Relaxed structures from a DFT study of Be on Ga's site at the As core of the 30° Shockley partial in GaAs (F-43m)

They can include metastable forms and reference structures, such as a clean host or a free molecule. Learned potentials proposed many of the starting structures, and made any amorphous part.

The defect in the dipole's cell (As288BeGa287), relaxed in r2SCAN:
576
Lattice="21.4436 -19.6645 0.9696 20.3312 19.6645 -0.8532 0 0 16.0337" pbc="T T T"
As 12.494 9.407 -0.361
Ga 28.741 10.292 -0.286
As 17.193 6.13 -0.185
As 24.158 6.131 -0.152
Ga 19.514 6.94 -0.152
Ga 26.466 6.956 -0.205
As 19.489 9.395 -0.166
As 26.448 9.407 -0.21
Ga 14.829 10.215 -0.235
Ga 21.807 10.207 -0.16
As 14.856 12.677 -0.207
Ga 24.127 13.471 -0.154
As 21.914 2.854 -0.071
Ga 17.253 3.676 -0.118
Ga 24.22 3.677 -0.097
As 21.811 12.662 -0.125
Ga 17.189 13.487 -0.135
As 24.146 15.928 -0.079
Ga 22.023 0.4 0.046
As 17.254 15.945 -0.048
Ga 19.586 16.777 -0.023
As 12.959 -0.484 0.141
Ga 15.199 0.398 0.054
Ga 26.859 -2.857 0.238
Ga 12.927 -2.959 0.291
As 29.294 -6.936 0.402
As 31.642 -3.585 0.396
Be 10.729 -6.278 0.475
Ga 31.623 -6.067 0.495
As 10.754 -4.047 0.472
As 8.55 -6.951 0.592
Ga 6.116 -2.912 0.716
Ga 33.999 -2.807 0.86
As 6.145 -0.434 0.857
Ga 3.911 0.44 0.965
As 41.227 -0.423 1.098
Ga 38.937 0.413 1.162
As 4.223 2.884 1.202
As 34.163 -0.365 1.283
Ga 6.587 3.681 1.266
As 6.638 6.141 1.369
Ga 34.488 3.755 1.506
As 34.524 6.196 1.537
Ga 8.983 6.929 1.556
Ga 11.328 10.254 1.617
As 11.425 2.803 1.682
As 32.19 2.996 1.677
As 13.687 6.128 1.72
Ga 29.91 7.013 1.672
As 29.896 9.445 1.687
As 9.589 -0.651 1.76
Ga 13.739 3.67 1.797
As 27.625 6.14 1.79
Ga 16.015 6.944 1.804
As 16 9.402 1.783
As 22.966 9.392 1.84
Ga 18.326 10.213 1.835
Ga 25.278 10.207 1.797
As 25.29 12.656 1.825
As 18.43 2.855 1.91
As 25.383 2.858 1.911
Ga 20.742 3.671 1.92
Ga 27.681 3.685 1.851
As 20.68 6.124 1.86
Ga 22.994 6.939 1.851
As 18.343 12.671 1.872
Ga 20.665 13.485 1.888
As 23.217 -0.419 2.049
As 30.042 -0.408 1.955
Ga 25.518 0.405 2.01
As 20.714 15.943 1.974
Ga 23.034 16.77 1.952
As 16.271 -0.42 2.113
Ga 11.762 0.385 2.071
Ga 18.568 0.405 2.069
As 18.731 -16.787 2.209
Ga 21.043 -15.956 2.174
As 21.039 -3.685 2.191
Ga 16.391 -2.876 2.215
Ga 23.352 -2.871 2.193
As 21.107 -13.501 2.253
Ga 16.496 -12.663 2.313
Ga 23.427 -12.684 2.261
As 16.498 -10.215 2.336
As 23.449 -10.227 2.29
Ga 18.805 -9.404 2.292
Ga 25.774 -9.414 2.333
As 18.782 -6.952 2.274
As 25.766 -6.956 2.307
Ga 14.09 -6.177 2.344
Ga 21.094 -6.139 2.258
As 14.105 -3.715 2.3
As 28.051 -3.678 2.285
Ga 30.372 -2.82 2.322
As 11.777 -6.943 2.355
Ga 28.092 -6.135 2.379
Ga 9.585 -3.057 2.363
Ga 32.169 0.656 2.381
As 30.449 -10.258 2.484
Ga 11.868 -9.372 2.456
As 32.793 -6.933 2.535
Ga 7.28 -6.221 2.559
As 7.266 -3.77 2.663
Ga 7.509 0.398 2.74
Ga 35.135 -6.15 2.755
As 35.191 -3.69 2.843
Ga 37.547 -2.889 2.934
As 2.837 -0.427 2.973
Ga 0.554 0.42 3.035
As 37.79 -0.435 3.148
Ga 35.506 0.37 3.25
As 7.8 2.818 3.257
As 35.616 2.859 3.462
Ga 10.171 3.584 3.607
As 10.164 6.071 3.593
Ga 33.375 7.01 3.557
As 12.494 9.406 3.649
Ga 31.085 3.853 3.691
As 31.05 6.266 3.679
Ga 12.492 6.93 3.698
Ga 28.744 10.232 3.71
As 14.925 2.852 3.845
As 28.842 2.863 3.843
As 17.189 6.126 3.825
Ga 26.467 6.953 3.799
As 19.492 9.396 3.841
As 26.436 9.402 3.794
Ga 14.826 10.22 3.775
Ga 21.811 10.211 3.846
As 14.847 12.684 3.805
Ga 24.149 13.484 3.844
As 21.916 2.854 3.934
Ga 17.25 3.67 3.894
Ga 24.219 3.673 3.909
As 24.16 6.126 3.853
Ga 19.511 6.939 3.857
As 21.828 12.669 3.878
Ga 17.18 13.488 3.878
As 24.191 15.945 3.924
Ga 22.057 0.402 4.043
Ga 28.913 0.383 3.98
As 17.236 15.946 3.973
Ga 19.566 16.774 3.99
As 19.762 -0.419 4.064
As 26.627 -0.421 4.058
Ga 15.05 0.405 4.087
As 22.186 -16.782 4.173
Ga 17.577 -15.96 4.23
Ga 24.516 -15.953 4.182
As 17.57 -3.692 4.215
As 24.529 -3.691 4.221
Ga 19.871 -2.872 4.185
As 12.729 -0.443 4.196
As 17.639 -13.502 4.301
As 24.585 -13.497 4.269
Ga 19.949 -12.681 4.265
Ga 26.918 -12.686 4.332
As 19.964 -10.225 4.293
Ga 22.28 -9.41 4.291
As 15.306 -6.961 4.327
As 22.262 -6.955 4.272
Ga 17.611 -6.145 4.275
Ga 24.583 -6.145 4.296
Ga 12.934 -2.897 4.292
Ga 26.847 -2.866 4.254
As 13.038 -10.22 4.423
As 26.951 -10.223 4.352
Ga 15.341 -9.406 4.352
As 29.298 -6.932 4.409
Ga 10.697 -6.165 4.427
As 31.659 -3.583 4.4
Ga 29.285 -9.406 4.46
Ga 31.629 -6.066 4.501
As 10.635 -3.678 4.486
As 8.393 -6.988 4.589
Ga 6.185 -2.912 4.707
As 6.421 -0.444 4.812
Ga 34.04 -2.844 4.854
Ga 4.098 0.413 4.934
Ga 32.254 0.652 4.865
As 41.155 -0.424 5.128
Ga 38.867 0.417 5.205
As 4.252 2.871 5.2
As 34.379 -0.43 5.279
Ga 6.602 3.673 5.257
As 6.648 6.136 5.365
Ga 34.508 3.762 5.483
As 34.531 6.202 5.542
As 32.228 2.977 5.641
Ga 8.988 6.929 5.558
Ga 11.328 10.256 5.625
As 11.385 2.783 5.713
As 13.676 6.113 5.734
Ga 29.905 7.011 5.71
As 29.891 9.445 5.711
Ga 13.721 3.648 5.814
Ga 27.671 3.687 5.83
As 27.618 6.141 5.799
Ga 16.008 6.936 5.813
As 15.998 9.396 5.789
As 22.963 9.389 5.848
Ga 18.326 10.208 5.842
Ga 25.275 10.198 5.809
As 25.265 12.647 5.844
As 18.436 2.856 5.916
As 25.375 2.856 5.921
Ga 20.747 3.671 5.927
As 20.681 6.124 5.867
Ga 22.994 6.936 5.857
As 18.347 12.666 5.875
Ga 20.671 13.485 5.89
Ga 23.042 16.777 5.944
As 30.242 -0.351 5.95
Ga 18.589 0.405 6.042
Ga 25.481 0.403 6.048
As 20.723 15.943 5.971
As 16.299 -0.423 6.06
As 23.19 -0.423 6.076
As 18.716 -16.785 6.222
Ga 21.033 -15.954 6.186
As 21.035 -3.687 6.205
Ga 16.404 -2.878 6.21
Ga 23.347 -2.874 6.205
As 21.102 -13.498 6.263
Ga 16.502 -12.662 6.319
Ga 23.422 -12.676 6.271
As 16.5 -10.214 6.348
As 23.45 -10.22 6.299
Ga 18.807 -9.403 6.303
Ga 25.777 -9.407 6.344
As 18.778 -6.951 6.285
As 25.773 -6.947 6.316
Ga 14.154 -6.169 6.343
Ga 21.091 -6.141 6.269
As 14.114 -3.713 6.283
As 28.074 -3.659 6.29
Ga 30.4 -2.784 6.32
Ga 11.625 0.378 6.269
Ga 11.88 -9.438 6.438
As 11.857 -7 6.421
Ga 28.103 -6.121 6.385
As 30.451 -10.258 6.49
As 32.79 -6.932 6.546
Ga 7.242 -6.219 6.62
Ga 9.532 -3.02 6.61
As 7.23 -3.778 6.709
Ga 35.13 -6.147 6.776
As 35.176 -3.687 6.879
As 2.876 -0.418 6.911
Ga 7.356 0.429 6.942
Ga 37.526 -2.877 6.955
Ga 0.587 0.421 6.991
As 37.706 -0.416 7.204
As 9.519 -0.624 7.251
Ga 35.409 0.449 7.339
As 7.76 2.851 7.286
As 35.597 2.908 7.483
Ga 10.15 3.602 7.631
As 10.155 6.083 7.605
Ga 33.372 7.001 7.57
Ga 31.086 3.733 7.678
As 31.07 6.184 7.68
Ga 12.488 6.934 7.708
As 12.494 9.408 7.656
Ga 28.73 10.225 7.73
As 28.814 2.886 7.842
As 17.194 6.133 7.832
Ga 26.459 6.94 7.812
As 26.429 9.39 7.806
Ga 14.829 10.216 7.782
As 14.858 12.678 7.81
Ga 28.999 0.442 7.914
As 14.946 2.851 7.852
As 21.912 2.852 7.946
Ga 17.258 3.681 7.899
Ga 24.218 3.672 7.92
As 24.152 6.124 7.865
Ga 19.515 6.942 7.865
As 19.49 9.396 7.851
Ga 21.808 10.207 7.857
As 21.811 12.663 7.891
Ga 17.191 13.488 7.881
Ga 24.125 13.475 7.863
As 24.143 15.931 7.937
As 26.698 -0.409 8.035
As 17.255 15.945 7.969
Ga 19.587 16.777 7.993
As 19.721 -0.416 8.083
Ga 15.211 0.41 8.07
Ga 22.022 0.398 8.063
As 22.194 -16.783 8.171
Ga 17.577 -15.955 8.246
Ga 24.525 -15.956 8.179
As 17.556 -3.686 8.229
As 24.538 -3.684 8.227
Ga 19.86 -2.869 8.196
As 12.967 -0.46 8.159
As 17.637 -13.498 8.313
As 24.589 -13.5 8.268
Ga 19.948 -12.679 8.276
Ga 26.924 -12.696 8.333
As 19.966 -10.223 8.303
Ga 22.282 -9.408 8.301
As 22.266 -6.952 8.28
Ga 17.612 -6.142 8.292
Ga 24.587 -6.14 8.303
Ga 12.987 -2.925 8.305
Ga 26.859 -2.858 8.255
As 13.026 -10.217 8.448
As 26.952 -10.23 8.358
Ga 15.335 -9.41 8.362
As 15.307 -6.959 8.354
As 29.294 -6.936 8.419
As 31.642 -3.585 8.412
Ga 29.284 -9.41 8.467
Ga 10.736 -6.31 8.486
Ga 31.622 -6.067 8.512
As 10.757 -3.899 8.49
As 8.395 -7.007 8.609
Ga 6.11 -2.906 8.731
Ga 33.998 -2.806 8.877
As 6.145 -0.43 8.873
Ga 3.908 0.44 8.981
As 41.227 -0.423 9.115
Ga 38.937 0.413 9.179
As 4.222 2.884 9.219
As 34.162 -0.364 9.3
Ga 6.585 3.685 9.282
As 6.638 6.144 9.386
Ga 34.488 3.757 9.525
As 34.523 6.199 9.562
Ga 8.983 6.93 9.574
Ga 11.328 10.254 9.634
As 11.426 2.806 9.7
As 32.19 2.997 9.695
As 13.688 6.13 9.738
Ga 29.911 7.003 9.692
As 29.893 9.439 9.714
As 9.584 -0.63 9.779
Ga 13.741 3.672 9.815
As 27.623 6.137 9.809
Ga 16.016 6.945 9.822
As 16.001 9.403 9.8
Ga 25.277 10.202 9.822
As 18.431 2.856 9.927
As 25.382 2.857 9.929
Ga 20.743 3.671 9.938
Ga 27.68 3.682 9.869
As 20.679 6.124 9.878
Ga 22.993 6.938 9.87
As 22.964 9.391 9.858
Ga 18.327 10.213 9.853
As 18.345 12.671 9.889
As 25.271 12.654 9.85
Ga 20.668 13.486 9.908
As 30.042 -0.407 9.973
Ga 25.518 0.404 10.027
As 20.715 15.943 9.991
Ga 23.033 16.771 9.972
As 16.273 -0.418 10.132
As 23.217 -0.42 10.066
Ga 11.765 0.39 10.094
Ga 18.57 0.406 10.087
As 18.731 -16.787 10.226
Ga 21.043 -15.956 10.19
As 21.039 -3.685 10.209
Ga 16.402 -2.873 10.236
Ga 23.352 -2.872 10.21
As 21.107 -13.501 10.269
Ga 16.496 -12.664 10.332
Ga 23.427 -12.683 10.278
As 23.449 -10.227 10.307
Ga 18.807 -9.404 10.31
As 18.78 -6.951 10.297
As 25.765 -6.957 10.324
Ga 21.093 -6.139 10.277
As 14.111 -3.708 10.328
As 28.051 -3.678 10.302
Ga 30.372 -2.82 10.339
As 16.499 -10.216 10.357
Ga 25.774 -9.414 10.35
Ga 14.15 -6.165 10.375
Ga 28.091 -6.135 10.395
Ga 9.565 -3.021 10.431
Ga 32.169 0.657 10.398
As 30.449 -10.258 10.501
Ga 11.88 -9.434 10.489
As 11.855 -6.995 10.527
As 32.793 -6.933 10.552
Ga 7.248 -6.206 10.637
As 7.255 -3.76 10.684
Ga 35.135 -6.149 10.772
Ga 7.5 0.408 10.761
As 35.191 -3.69 10.86
Ga 37.547 -2.889 10.951
As 2.837 -0.426 10.991
Ga 0.554 0.42 11.052
As 37.79 -0.435 11.165
Ga 35.506 0.37 11.266
As 7.798 2.825 11.275
As 35.616 2.859 11.48
Ga 10.171 3.584 11.627
As 10.164 6.071 11.611
Ga 33.375 7.011 11.588
Ga 31.086 3.854 11.71
As 31.05 6.267 11.702
Ga 12.492 6.93 11.716
As 12.494 9.406 11.666
Ga 28.745 10.233 11.745
As 17.189 6.126 11.842
Ga 26.467 6.954 11.819
As 26.437 9.403 11.816
Ga 14.826 10.22 11.792
As 14.848 12.684 11.821
As 14.924 2.851 11.862
As 28.842 2.864 11.862
Ga 17.249 3.67 11.912
Ga 24.219 3.673 11.927
As 24.16 6.127 11.871
Ga 19.511 6.939 11.875
As 19.492 9.396 11.859
Ga 21.811 10.211 11.867
As 21.828 12.669 11.901
Ga 17.181 13.488 11.895
Ga 24.149 13.484 11.879
As 24.189 15.945 11.944
Ga 28.913 0.384 11.998
As 21.916 2.854 11.952
As 17.236 15.946 11.989
Ga 19.566 16.774 12.008
As 19.763 -0.419 12.082
As 26.627 -0.42 12.075
Ga 15.05 0.404 12.106
Ga 22.057 0.402 12.061
As 22.186 -16.782 12.189
Ga 17.578 -15.96 12.247
Ga 24.516 -15.953 12.2
As 17.57 -3.691 12.238
As 24.529 -3.691 12.238
Ga 19.871 -2.872 12.204
As 12.729 -0.443 12.216
As 17.639 -13.502 12.319
As 24.585 -13.497 12.286
Ga 19.949 -12.681 12.282
Ga 26.918 -12.686 12.35
As 19.964 -10.225 12.311
Ga 22.28 -9.41 12.308
As 22.263 -6.955 12.29
Ga 17.612 -6.145 12.304
Ga 24.584 -6.145 12.313
Ga 12.934 -2.897 12.327
Ga 26.847 -2.865 12.271
As 26.951 -10.223 12.369
Ga 15.341 -9.406 12.371
As 15.307 -6.96 12.375
As 29.298 -6.932 12.426
As 31.659 -3.582 12.417
As 13.039 -10.219 12.474
Ga 29.285 -9.406 12.477
Ga 31.629 -6.066 12.518
As 10.634 -3.676 12.524
As 8.392 -6.988 12.629
Ga 10.698 -6.163 12.562
Ga 6.183 -2.91 12.741
As 6.421 -0.443 12.833
Ga 34.04 -2.844 12.871
Ga 32.254 0.652 12.882
Ga 4.098 0.413 12.954
As 41.155 -0.424 13.145
Ga 38.867 0.417 13.221
As 4.251 2.872 13.218
As 34.379 -0.43 13.296
Ga 6.601 3.673 13.278
As 6.648 6.136 13.383
Ga 34.509 3.76 13.502
As 34.533 6.199 13.566
Ga 8.988 6.929 13.575
Ga 11.328 10.256 13.642
As 11.383 2.778 13.731
As 32.228 2.977 13.659
Ga 29.906 7.023 13.731
As 29.896 9.454 13.74
Ga 13.719 3.645 13.832
Ga 27.672 3.691 13.848
As 13.675 6.111 13.751
As 27.621 6.145 13.818
Ga 16.007 6.934 13.83
As 15.997 9.395 13.806
Ga 25.277 10.202 13.834
As 18.436 2.856 13.933
As 25.376 2.858 13.938
Ga 20.747 3.671 13.945
As 20.682 6.124 13.885
Ga 22.995 6.937 13.875
As 22.965 9.389 13.866
Ga 18.325 10.207 13.859
As 25.283 12.65 13.871
As 18.346 12.666 13.893
Ga 20.668 13.484 13.91
As 30.242 -0.35 13.967
As 20.722 15.943 13.988
Ga 23.042 16.777 13.966
As 16.297 -0.426 14.078
As 23.191 -0.422 14.093
Ga 18.586 0.404 14.059
Ga 25.481 0.404 14.066
As 18.717 -16.785 14.239
Ga 21.033 -15.954 14.203
As 21.036 -3.687 14.223
Ga 16.394 -2.882 14.23
Ga 23.347 -2.873 14.222
As 21.102 -13.499 14.28
Ga 16.502 -12.66 14.337
Ga 23.422 -12.676 14.289
As 23.45 -10.22 14.316
Ga 18.806 -9.403 14.321
As 18.781 -6.951 14.308
As 25.774 -6.947 14.332
Ga 21.092 -6.141 14.288
As 14.108 -3.719 14.312
As 28.074 -3.658 14.307
Ga 30.401 -2.784 14.337
Ga 11.621 0.372 14.293
As 16.499 -10.213 14.369
Ga 25.777 -9.407 14.361
Ga 14.094 -6.18 14.377
Ga 28.103 -6.121 14.402
As 30.451 -10.258 14.507
Ga 11.87 -9.371 14.474
As 11.789 -6.943 14.595
As 32.789 -6.932 14.563
Ga 7.273 -6.232 14.697
As 7.234 -3.784 14.73
Ga 9.55 -3.051 14.679
Ga 35.13 -6.147 14.792
As 35.176 -3.687 14.896
As 2.876 -0.419 14.929
Ga 37.527 -2.877 14.972
Ga 0.587 0.421 15.008
Ga 7.364 0.42 14.964
As 37.707 -0.417 15.221
As 9.522 -0.643 15.274
As 7.762 2.845 15.304
Ga 35.41 0.446 15.356
As 35.599 2.905 15.5
Ga 10.149 3.6 15.648
As 10.154 6.081 15.622
Ga 33.37 7.012 15.586
Ga 31.087 3.737 15.695
As 31.071 6.186 15.697
Ga 12.488 6.933 15.724
Ga 28.999 0.443 15.931
As 14.941 2.843 15.868
As 28.815 2.887 15.859
As 19.721 -0.416 16.099
As 26.699 -0.408 16.051
As 22.195 -16.783 16.188
Ga 24.525 -15.956 16.197
As 17.554 -3.687 16.246
As 24.539 -3.683 16.244
Ga 19.858 -2.869 16.213
Ga 17.578 -15.955 16.263
As 17.638 -13.498 16.33
As 24.589 -13.5 16.286
Ga 19.949 -12.68 16.293
As 19.967 -10.224 16.32
Ga 22.283 -9.408 16.318
As 22.269 -6.952 16.297
Ga 17.601 -6.143 16.308
Ga 24.589 -6.139 16.32
Ga 26.924 -12.696 16.351
As 26.952 -10.231 16.375
Ga 15.325 -9.402 16.379
As 15.297 -6.953 16.371
As 13.018 -10.209 16.465
Ga 29.284 -9.41 16.484
